Relaxed structures from a DFT study of an O vacancy near the interface of SiO2 on Si(001) (model 2)

They can include metastable forms and reference structures, such as a clean host or a free molecule. Learned potentials proposed many of the starting structures, and made any amorphous part.

A reaction's end (H7O83Si167, charge +1), relaxed in r2SCAN:
257
Lattice="12.1738 0 0 0 12.1738 0 0.0833 -0.0539 29.9199" pbc="T T T"
H 12.123 8.148 0.029
Si 9.059 6.946 0.205
Si 7.018 10.746 0.538
Si 4.082 5.26 0.656
O 7.849 7.938 0.662
Si 0.927 0.407 0.823
O 8.59 5.576 0.93
H 3.524 1.236 1.13
Si 10.04 3.007 1.086
O 3.867 6.811 1.059
Si 11.162 7.751 1.077
Si 4.91 1.765 1.223
Si 0.003 4.099 1.198
O 2.041 11.428 1.152
Si 10.901 11.642 1.258
Si 7.313 8.844 1.942
O 2.985 9.108 1.893
Si 6.144 0.056 2.216
Si 8.723 4.594 2.236
Si 1.123 2.345 2.288
Si 4.729 3.771 2.36
Si 3.538 7.656 2.418
Si 9.913 1.151 2.482
Si 12.049 6.067 2.455
Si 10.995 9.651 2.458
Si 2.51 10.57 2.464
Si 6.727 4.282 3.538
Si 5.584 8.007 3.514
Si 7.924 0.666 3.641
Si 9.032 9.191 3.621
Si 4.35 11.504 3.623
Si 2.95 3.015 3.675
Si 1.789 6.68 3.703
Si 10.269 5.463 3.82
Si 0.63 10.226 3.832
Si 11.641 1.821 3.872
Si 6.125 6.134 4.906
Si 3.672 1.175 4.978
Si 7.301 2.486 4.994
Si 9.637 7.355 5.049
Si 4.936 9.722 5.025
Si 8.49 10.998 5.023
Si 2.388 4.846 5.054
Si 0.044 12.115 5.13
Si 10.968 3.663 5.16
Si 1.218 8.435 5.173
Si 4.285 5.489 6.318
Si 1.89 0.572 6.422
Si 5.481 1.841 6.359
Si 9.107 3.045 6.429
Si 7.854 6.714 6.413
Si 11.498 7.896 6.441
Si 3.099 9.101 6.413
Si 6.701 10.37 6.416
Si 10.332 11.55 6.41
Si 0.614 4.28 6.49
Si 4.878 3.671 7.729
Si 6.09 0.024 7.752
Si 9.736 1.206 7.768
Si 1.248 2.409 7.778
Si 8.499 4.884 7.773
Si 12.142 6.099 7.827
Si 3.678 7.281 7.761
Si 7.278 8.543 7.782
Si 10.936 9.739 7.791
Si 2.48 10.929 7.784
Si 7.918 0.601 9.121
Si 11.583 1.791 9.127
Si 3.062 3.049 9.129
Si 6.687 4.264 9.137
Si 1.83 6.725 9.138
Si 5.463 7.931 9.149
Si 9.108 9.136 9.14
Si 0.62 10.342 9.128
Si 4.284 11.587 9.139
Si 10.318 5.475 9.165
Si 3.657 1.221 10.517
Si 7.287 2.405 10.48
Si 10.945 3.613 10.474
Si 2.439 4.884 10.475
Si 6.104 6.113 10.493
Si 9.728 7.331 10.505
Si 1.224 8.547 10.527
Si 4.866 9.773 10.51
Si 8.529 10.968 10.505
Si 12.197 12.148 10.522
Si 9.12 2.977 11.825
Si 0.595 4.263 11.809
Si 4.276 5.497 11.83
Si 1.844 0.588 11.907
Si 5.481 1.81 11.883
Si 7.918 6.745 11.873
Si 11.542 7.95 11.877
Si 3.039 9.206 11.892
Si 6.698 10.39 11.856
Si 10.371 11.522 11.886
Si 8.512 4.835 13.115
Si 9.722 1.158 13.224
Si 1.226 2.465 13.182
Si 4.901 3.673 13.195
Si 12.122 6.08 13.157
Si 3.693 7.349 13.155
Si 7.361 8.627 13.232
Si 10.984 9.741 13.342
Si 6.03 12.146 13.283
Si 2.426 10.97 13.382
Si 1.805 6.755 14.394
Si 11.568 1.836 14.517
Si 3.074 3.059 14.52
Si 6.746 4.285 14.544
Si 10.27 5.443 14.507
Si 5.527 7.984 14.515
Si 7.888 0.527 14.597
Si 9.145 9.189 14.727
Si 0.59 10.368 14.799
Si 4.269 11.527 14.782
Si 2.537 4.999 15.712
Si 7.388 2.435 15.848
Si 6.372 6.23 15.812
Si 10.939 3.636 15.883
Si 9.412 7.139 15.897
Si 3.659 1.317 15.993
Si 1.175 8.364 15.991
Si 12.123 0.172 16.064
Si 4.865 9.582 16.131
Si 8.478 11.013 16.176
O 7.877 6.673 16.466
Si 0.616 4.513 17.014
Si 4.248 6.056 17.006
Si 11.508 7.312 17.145
Si 5.581 1.992 17.215
Si 10.066 0.315 17.312
Si 9.252 2.663 17.301
Si 3.227 8.229 17.313
Si 1.785 0.914 17.372
Si 6.759 9.966 17.55
O 12.13 5.881 17.672
O 5.516 3.389 18.069
O 5.966 0.847 18.296
H 2.161 11.966 18.27
Si 1.581 3.022 18.518
O 11.372 8.153 18.524
Si 4.399 4.421 18.639
O 3.077 3.525 18.896
O 3.026 8.494 18.928
Si 5.993 11.588 19.031
O 9.865 10.165 19.224
H 10.801 2.394 19.341
Si 7.33 8.393 19.334
O 6.293 7.127 19.442
O 8.88 7.823 19.431
Si 10.452 11.648 19.452
Si 10.273 8.65 19.57
O 4.507 11.319 19.631
Si 8.782 3.192 19.775
O 12.034 11.694 19.873
O 0.841 3.074 19.989
O 4.916 4.947 20.077
O 10.519 2.766 20.202
O 7.928 1.939 20.274
O 7.03 11.683 20.288
Si 2.977 8.292 20.536
Si 5.452 6.367 20.621
H 7.108 9.184 20.567
O 9.629 0.059 20.734
O 2.319 0.022 20.817
O 8.404 4.394 20.806
Si 8.085 0.488 20.998
O 4.163 7.277 21.023
O 1.491 7.817 20.981
O 11.038 8.686 20.984
Si 3.641 11.245 20.99
Si 11.996 2.76 21.159
O 3.203 9.718 21.246
Si 0.747 12.081 21.183
O 0.128 1.312 21.75
Si 0.061 7.898 21.742
O 6.474 5.946 21.82
O 11.67 6.385 21.829
Si 7.474 4.712 22.165
O 4.55 11.701 22.231
O 11.76 3.828 22.29
O 0.637 10.976 22.314
H 7.857 0.556 22.44
O 6.704 3.35 22.613
Si 11.903 5.297 22.98
O 0.172 8.614 23.2
O 8.396 5.146 23.421
O 1.178 5.569 23.6
Si 12.231 10.19 23.588
O 5.026 1.579 23.68
Si 4.611 0.024 23.765
O 10.709 10.702 23.791
Si 6.187 2.642 23.995
O 10.848 5.427 24.171
O 3.149 11.966 24.424
Si 9.444 4.794 24.62
O 5.71 11.414 24.632
O 9.629 3.186 24.732
O 7.398 1.876 24.761
O 8.198 10.674 24.769
O 5.56 3.781 24.934
O 3.262 5.197 24.935
O 5.63 6.368 24.906
O 0.978 10.516 24.88
O 6.333 8.89 24.954
Si 9.728 11.095 25.022
Si 1.673 5.331 25.121
O 9.711 0.543 25.191
Si 8.886 1.921 25.419
Si 4.775 5.092 25.42
Si 6.725 10.403 25.359
Si 2.409 11.001 25.49
O 1.005 3.919 25.588
O 3.339 9.726 25.838
Si 6.034 7.604 25.867
O 9.087 5.453 26.042
O 1.263 6.586 26.075
O 10.289 10.185 26.227
O 2.949 2.435 26.518
O 0.473 1.514 26.803
Si 1.409 2.863 26.757
O 7.331 7.247 26.761
O 4.81 7.874 26.882
O 2.182 11.74 26.903
O 8.783 2.215 26.999
O 4.745 5.111 27.035
O 6.661 10.544 26.987
H 3.649 2.565 27.168
Si 3.708 8.982 27.242
Si 8.228 6.016 27.293
O 11.982 8.456 27.42
Si 1.063 7.389 27.485
Si 11.124 9.845 27.558
Si 0.913 0.197 27.677
O 7.285 4.786 27.779
O 2.382 8.275 27.834
O 12.032 11.16 27.84
O 5.402 2.89 28.066
O 1.175 3.639 28.137
Si 5.74 4.483 28.127
O 5.444 0.269 28.275
O 4.401 10.009 28.3
Si 5.803 10.847 28.363
O 9.299 0.138 28.477
Si 8.87 1.702 28.517
O 9.135 6.575 28.516
O 0.89 6.235 28.624
O 10.011 9.767 28.758
Si 5.838 1.651 29.035
O 1.263 0.726 29.168
O 7.437 1.778 29.252
Si 1.287 4.773 29.262
O 9.847 2.642 29.396
O 5.438 5.129 29.565
Si 9.393 11.081 29.572
O 2.844 4.75 29.755

A reaction's end (H7O83Si167, charge +1), relaxed in r2SCAN:
257
Lattice="12.1738 0 0 0 12.1738 0 0.0833 -0.0539 29.9199" pbc="T T T"
H 12.109 8.184 0.059
Si 9.055 6.954 0.228
Si 7.022 10.744 0.54
Si 4.108 5.242 0.672
O 7.835 7.929 0.684
Si 0.933 0.402 0.814
O 8.599 5.571 0.937
H 3.523 1.224 1.127
Si 10.063 3.003 1.094
O 3.867 6.795 1.056
Si 11.156 7.753 1.097
O 2.044 11.417 1.139
Si 4.908 1.755 1.217
Si 0.024 4.09 1.224
Si 10.908 11.637 1.255
O 2.985 9.094 1.882
Si 7.306 8.846 1.952
Si 6.146 0.051 2.208
Si 8.733 4.582 2.233
Si 1.134 2.326 2.295
Si 4.737 3.751 2.37
Si 3.539 7.645 2.41
Si 2.513 10.558 2.448
Si 9.922 1.143 2.481
Si 12.053 6.063 2.461
Si 10.991 9.653 2.466
Si 6.739 4.263 3.53
Si 5.584 7.994 3.506
Si 7.93 0.655 3.629
Si 9.03 9.185 3.621
Si 4.354 11.49 3.607
Si 2.957 2.996 3.675
Si 1.796 6.668 3.697
Si 10.274 5.451 3.818
Si 0.637 10.216 3.823
Si 11.649 1.804 3.871
Si 6.131 6.117 4.887
Si 3.679 1.154 4.967
Si 7.311 2.469 4.984
Si 2.394 4.83 5.042
Si 9.64 7.343 5.037
Si 4.939 9.708 5.009
Si 8.492 10.989 5.013
Si 0.052 12.099 5.122
Si 10.975 3.647 5.151
Si 1.224 8.422 5.159
Si 5.49 1.818 6.338
Si 4.294 5.469 6.296
Si 1.899 0.554 6.407
Si 9.116 3.023 6.415
Si 7.858 6.692 6.392
Si 11.503 7.878 6.422
Si 3.106 9.084 6.392
Si 6.706 10.351 6.396
Si 10.339 11.531 6.394
Si 0.621 4.261 6.475
Si 6.1 0.003 7.727
Si 9.744 1.184 7.75
Si 4.887 3.648 7.701
Si 3.685 7.261 7.731
Si 1.257 2.389 7.758
Si 8.504 4.862 7.75
Si 12.147 6.079 7.804
Si 7.284 8.519 7.752
Si 10.944 9.719 7.768
Si 2.489 10.91 7.76
Si 7.927 0.571 9.096
Si 11.592 1.766 9.101
Si 3.074 3.028 9.1
Si 6.693 4.235 9.108
Si 10.323 5.449 9.137
Si 1.839 6.705 9.103
Si 5.473 7.904 9.113
Si 9.114 9.106 9.106
Si 0.631 10.32 9.097
Si 4.297 11.56 9.106
Si 7.296 2.376 10.449
Si 10.951 3.586 10.443
Si 2.451 4.866 10.437
Si 3.675 1.195 10.475
Si 6.105 6.084 10.454
Si 9.736 7.305 10.47
Si 1.239 8.525 10.487
Si 4.88 9.743 10.469
Si 8.534 10.93 10.47
Si 0.034 12.121 10.489
Si 5.491 1.782 11.848
Si 9.127 2.943 11.793
Si 0.607 4.243 11.761
Si 4.279 5.479 11.797
Si 7.917 6.715 11.823
Si 11.557 7.929 11.828
Si 3.062 9.17 11.845
Si 6.707 10.348 11.821
Si 10.38 11.476 11.841
Si 1.869 0.548 11.858
Si 1.271 2.443 13.107
Si 4.9 3.649 13.148
Si 8.514 4.811 13.061
Si 12.147 6.065 13.103
Si 3.703 7.327 13.13
Si 9.724 1.105 13.174
Si 7.353 8.574 13.193
Si 6.026 12.107 13.235
Si 10.994 9.702 13.303
Si 2.456 10.926 13.324
Si 11.627 1.733 14.411
Si 10.282 5.436 14.424
Si 1.817 6.728 14.366
Si 3.085 3.042 14.488
Si 6.74 4.284 14.483
Si 5.529 7.954 14.506
Si 7.893 0.448 14.556
Si 9.142 9.118 14.664
Si 0.635 10.303 14.729
Si 4.278 11.488 14.744
Si 11.076 3.63 15.698
Si 2.568 4.987 15.689
Si 7.353 2.417 15.758
Si 6.363 6.197 15.809
Si 3.668 1.283 15.935
Si 9.413 7.091 15.861
Si 0.05 0.089 15.976
Si 1.176 8.327 15.965
Si 4.871 9.564 16.119
Si 8.476 10.902 16.125
O 7.884 6.625 16.428
Si 9.46 2.329 16.7
Si 0.659 4.494 16.981
Si 4.244 6.033 17.035
Si 11.491 7.29 17.119
Si 10.166 0.099 17.168
Si 5.555 1.983 17.178
Si 1.82 0.896 17.347
Si 3.222 8.22 17.292
O 12.108 5.844 17.603
Si 6.747 9.942 17.572
O 5.371 3.345 18.044
O 6.002 0.828 18.202
H 2.194 11.937 18.231
Si 1.497 2.984 18.529
O 11.319 8.131 18.492
Si 4.316 4.397 18.695
H 9.105 3.917 18.938
O 3.002 8.53 18.891
O 2.949 3.571 19.008
Si 6.028 11.622 19.032
O 9.866 10.184 19.239
O 8.839 7.838 19.414
Si 7.289 8.393 19.386
Si 10.488 11.669 19.405
O 6.267 7.129 19.57
Si 10.237 8.652 19.555
O 4.542 11.373 19.633
O 0.542 2.933 19.831
O 12.054 11.68 19.854
O 4.923 4.918 20.099
O 7.938 2.155 20.312
Si 8.93 3.436 20.329
O 7.068 11.834 20.259
Si 2.929 8.326 20.502
O 9.644 0.206 20.581
H 7.104 9.246 20.584
Si 5.366 6.355 20.699
O 2.321 0.016 20.798
Si 8.127 0.665 20.941
O 10.353 2.955 20.917
O 1.427 7.918 20.928
O 4.034 7.234 20.988
O 10.97 8.639 20.978
Si 3.656 11.27 20.983
Si 11.923 2.758 21.223
O 8.301 4.611 21.234
O 3.255 9.729 21.215
Si 0.746 12.089 21.184
Si 12.193 7.887 21.727
O 0.145 1.294 21.772
O 11.728 6.343 21.785
O 6.238 6.012 22.025
O 4.552 11.731 22.232
O 0.148 3.833 22.339
O 0.642 10.951 22.295
H 7.963 0.651 22.396
Si 7.278 4.841 22.477
O 6.553 3.424 22.809
Si 11.984 5.277 22.963
O 0.104 8.605 23.184
Si 12.211 10.183 23.57
Si 4.585 -0.001 23.784
O 4.937 1.568 23.784
O 8.117 5.27 23.795
O 1.097 5.805 23.758
O 10.702 10.734 23.788
O 10.73 5.296 23.96
Si 6.08 2.631 24.149
O 3.125 11.885 24.418
O 5.702 11.384 24.625
O 9.515 3.169 24.727
Si 9.397 4.788 24.679
O 8.197 10.626 24.764
O 7.304 1.835 24.866
O 6.309 8.864 24.949
O 0.954 10.464 24.878
O 3.197 5.19 25.034
O 5.55 6.349 24.97
Si 9.716 11.084 25.027
O 5.456 3.732 25.139
O 9.65 0.528 25.226
Si 1.617 5.398 25.218
Si 6.719 10.375 25.348
Si 8.819 1.903 25.452
Si 4.702 5.091 25.533
Si 2.375 10.955 25.5
O 0.922 3.976 25.621
Si 6.039 7.588 25.885
O 3.305 9.691 25.894
O 9.279 5.43 26.16
O 1.269 6.617 26.227
O 10.301 10.171 26.225
O 2.887 2.458 26.534
O 7.393 7.216 26.685
O 0.428 1.55 26.826
Si 1.351 2.905 26.77
O 2.133 11.747 26.884
O 8.774 2.228 27.03
O 4.875 7.914 26.961
O 6.668 10.524 26.979
O 4.704 5.169 27.148
H 3.594 2.627 27.166
Si 8.284 6.017 27.295
Si 3.732 8.992 27.303
O 12.017 8.502 27.512
Si 1.089 7.431 27.615
Si 11.117 9.868 27.577
Si 0.888 0.225 27.674
O 7.296 4.81 27.761
O 11.989 11.207 27.861
O 2.429 8.29 27.951
O 5.425 2.914 28.08
O 1.143 3.688 28.152
Si 5.763 4.507 28.161
O 5.517 0.293 28.259
O 4.409 10.065 28.326
Si 5.832 10.864 28.355
O 9.27 0.145 28.501
Si 8.874 1.717 28.543
O 9.131 6.61 28.543
O 0.918 6.277 28.759
O 9.989 9.777 28.763
Si 5.863 1.674 29.04
O 1.27 0.739 29.166
O 7.455 1.829 29.305
Si 1.312 4.781 29.307
O 9.883 2.639 29.405
O 5.499 5.113 29.627
Si 9.383 11.086 29.586
O 2.883 4.71 29.761

A reaction's end (H7O83Si167, charge +1), relaxed in r2SCAN:
257
Lattice="12.1738 0 0 0 12.1738 0 0.0833 -0.0539 29.9199" pbc="T T T"
H 12.138 8.156 0.037
Si 9.071 6.934 0.182
Si 7.027 10.738 0.534
O 7.862 7.926 0.646
Si 4.094 5.251 0.652
Si 0.931 0.401 0.819
O 8.605 5.566 0.915
H 3.527 1.228 1.13
Si 10.05 3.001 1.081
O 3.871 6.801 1.058
Si 11.169 7.744 1.07
O 2.045 11.42 1.148
Si 4.914 1.756 1.224
Si 0.013 4.092 1.198
Si 10.906 11.636 1.257
Si 7.323 8.829 1.928
O 2.991 9.099 1.891
Si 6.149 0.046 2.214
Si 8.731 4.589 2.226
Si 1.129 2.336 2.289
Si 4.734 3.763 2.36
Si 3.543 7.647 2.416
Si 9.918 1.145 2.479
Si 12.054 6.06 2.452
Si 10.997 9.642 2.456
Si 2.514 10.562 2.459
Si 6.735 4.276 3.533
Si 5.592 7.997 3.508
Si 7.929 0.658 3.639
Si 9.036 9.181 3.617
Si 4.354 11.496 3.621
Si 2.955 3.009 3.675
Si 1.793 6.673 3.703
Si 10.273 5.457 3.816
Si 0.634 10.218 3.829
Si 11.645 1.813 3.872
Si 6.13 6.126 4.905
Si 3.677 1.168 4.978
Si 7.306 2.479 4.991
Si 9.641 7.347 5.048
Si 4.941 9.712 5.022
Si 8.493 10.988 5.02
Si 2.391 4.839 5.055
Si 0.048 12.106 5.13
Si 10.972 3.656 5.159
Si 1.222 8.427 5.173
Si 4.29 5.482 6.319
Si 1.893 0.565 6.423
Si 5.485 1.834 6.357
Si 9.111 3.037 6.43
Si 7.859 6.704 6.414
Si 11.502 7.887 6.442
Si 3.103 9.093 6.412
Si 6.705 10.36 6.414
Si 10.335 11.54 6.41
Si 0.617 4.272 6.492
Si 6.094 0.016 7.749
Si 4.882 3.663 7.729
Si 9.739 1.196 7.769
Si 1.25 2.4 7.781
Si 8.504 4.874 7.777
Si 12.146 6.09 7.831
Si 3.681 7.274 7.763
Si 7.28 8.532 7.782
Si 10.938 9.73 7.793
Si 2.483 10.922 7.785
Si 7.921 0.59 9.122
Si 11.584 1.781 9.13
Si 3.066 3.042 9.131
Si 6.689 4.255 9.139
Si 1.835 6.715 9.142
Si 9.109 9.124 9.142
Si 0.621 10.335 9.131
Si 4.289 11.579 9.137
Si 10.323 5.463 9.171
Si 5.466 7.922 9.153
Si 3.662 1.211 10.517
Si 7.29 2.396 10.481
Si 10.952 3.601 10.484
Si 2.445 4.874 10.483
Si 6.102 6.102 10.498
Si 9.726 7.318 10.509
Si 1.225 8.538 10.528
Si 4.872 9.768 10.512
Si 8.529 10.956 10.507
Si 12.195 12.139 10.527
Si 9.119 2.969 11.83
Si 0.606 4.249 11.821
Si 4.279 5.482 11.845
Si 1.85 0.576 11.906
Si 5.486 1.8 11.887
Si 7.914 6.733 11.879
Si 11.541 7.939 11.878
Si 3.044 9.196 11.888
Si 6.701 10.382 11.866
Si 10.365 11.513 11.891
Si 8.504 4.824 13.123
Si 9.717 1.15 13.231
Si 1.246 2.446 13.194
Si 4.911 3.655 13.212
Si 12.12 6.069 13.159
Si 3.692 7.343 13.158
Si 7.357 8.614 13.24
Si 10.979 9.729 13.344
Si 6.038 12.143 13.293
Si 2.425 10.956 13.377
Si 1.804 6.746 14.392
Si 11.576 1.819 14.507
Si 3.097 3.029 14.549
Si 10.264 5.435 14.506
Si 5.526 7.965 14.526
Si 7.883 0.54 14.625
Si 6.75 4.268 14.571
Si 9.14 9.178 14.734
Si 0.59 10.352 14.795
Si 4.272 11.502 14.776
Si 2.541 4.987 15.702
Si 6.362 6.215 15.835
Si 7.418 2.448 15.915
Si 10.947 3.622 15.859
Si 9.403 7.127 15.904
Si 3.669 1.259 16.028
Si 1.163 8.351 15.993
Si 12.132 0.156 16.053
Si 4.853 9.568 16.133
Si 8.491 11.014 16.181
O 7.868 6.67 16.48
Si 0.62 4.497 16.978
Si 4.226 6.038 17.024
Si 5.579 1.988 17.248
Si 11.499 7.291 17.15
Si 10.084 0.31 17.307
Si 9.329 2.657 17.347
Si 3.212 8.217 17.312
Si 1.775 0.893 17.386
Si 6.748 9.976 17.549
O 12.131 5.859 17.646
O 5.395 3.357 18.117
H 2.123 11.931 18.276
O 6.109 0.952 18.463
Si 1.481 3 18.517
O 11.353 8.096 18.549
Si 4.286 4.411 18.681
O 3.018 8.5 18.924
O 2.948 3.549 18.988
Si 5.988 11.582 19.056
O 9.87 10.146 19.188
H 7.105 1.678 19.422
O 8.846 7.824 19.438
Si 7.296 8.386 19.35
Si 10.476 11.624 19.425
O 6.257 7.123 19.456
Si 10.252 8.632 19.574
O 4.483 11.39 19.609
Si 8.949 3.183 19.809
O 0.563 3.007 19.857
O 12.039 11.638 19.881
O 7.851 1.85 20.106
O 4.847 4.949 20.096
O 6.993 11.651 20.358
Si 2.958 8.312 20.533
O 10.268 2.7 20.602
Si 5.408 6.362 20.633
H 7.072 9.177 20.582
O 9.619 -0.002 20.719
O 8.231 4.343 20.707
O 2.3 0.045 20.813
Si 8.109 0.405 21.027
O 4.132 7.29 21.034
O 1.467 7.865 20.977
O 10.999 8.68 20.996
Si 3.619 11.28 20.981
Si 11.814 2.719 21.129
O 3.221 9.743 21.22
Si 0.727 12.09 21.192
O 0.088 1.296 21.739
Si 12.211 7.899 21.744
O 6.422 5.928 21.832
O 11.68 6.376 21.813
Si 7.426 4.678 22.126
O 4.544 11.73 22.213
O 11.935 3.815 22.279
O 0.657 10.973 22.323
H 7.906 0.669 22.443
O 6.67 3.31 22.596
Si 11.944 5.274 22.953
O 0.145 8.614 23.202
O 8.395 5.096 23.354
O 1.182 5.64 23.62
Si 12.228 10.191 23.588
O 5 1.576 23.707
Si 4.596 0.018 23.762
O 10.707 10.716 23.786
Si 6.171 2.632 24.002
O 10.848 5.389 24.118
O 3.138 11.939 24.414
Si 9.44 4.777 24.57
O 5.707 11.4 24.606
O 9.615 3.172 24.725
O 7.388 1.859 24.754
O 8.197 10.672 24.752
O 5.568 3.787 24.935
O 3.268 5.202 24.939
O 5.639 6.367 24.913
O 0.966 10.502 24.891
O 6.334 8.886 24.951
Si 9.727 11.09 25.023
Si 1.678 5.354 25.125
O 9.701 0.536 25.204
Si 6.724 10.401 25.347
Si 8.875 1.915 25.421
Si 4.778 5.094 25.424
Si 2.399 10.988 25.493
O 1.01 3.938 25.583
O 3.333 9.718 25.848
Si 6.038 7.604 25.872
O 9.066 5.461 25.983
O 1.283 6.596 26.101
O 10.284 10.171 26.221
O 2.951 2.44 26.513
Si 1.411 2.875 26.746
O 0.477 1.525 26.797
O 7.337 7.255 26.766
O 4.815 7.876 26.888
O 2.18 11.744 26.899
O 8.766 2.212 27
O 4.75 5.109 27.039
O 6.663 10.551 26.974
H 3.644 2.568 27.17
Si 8.238 6.012 27.263
Si 3.713 8.983 27.253
O 11.993 8.463 27.432
Si 1.074 7.397 27.506
Si 11.127 9.848 27.553
Si 0.912 0.206 27.669
O 7.296 4.785 27.762
O 12.024 11.173 27.825
O 2.392 8.282 27.862
O 5.418 2.889 28.067
O 1.177 3.649 28.129
Si 5.754 4.482 28.124
O 5.459 0.271 28.273
O 4.411 10.015 28.302
Si 5.814 10.849 28.357
O 9.298 0.136 28.476
Si 8.871 1.7 28.518
O 9.152 6.557 28.492
O 0.899 6.241 28.645
O 10.016 9.768 28.755
Si 5.847 1.651 29.038
O 1.262 0.725 29.165
O 7.445 1.78 29.267
Si 1.297 4.771 29.264
O 9.857 2.637 29.39
O 5.454 5.125 29.566
Si 9.398 11.079 29.571
O 2.858 4.739 29.748
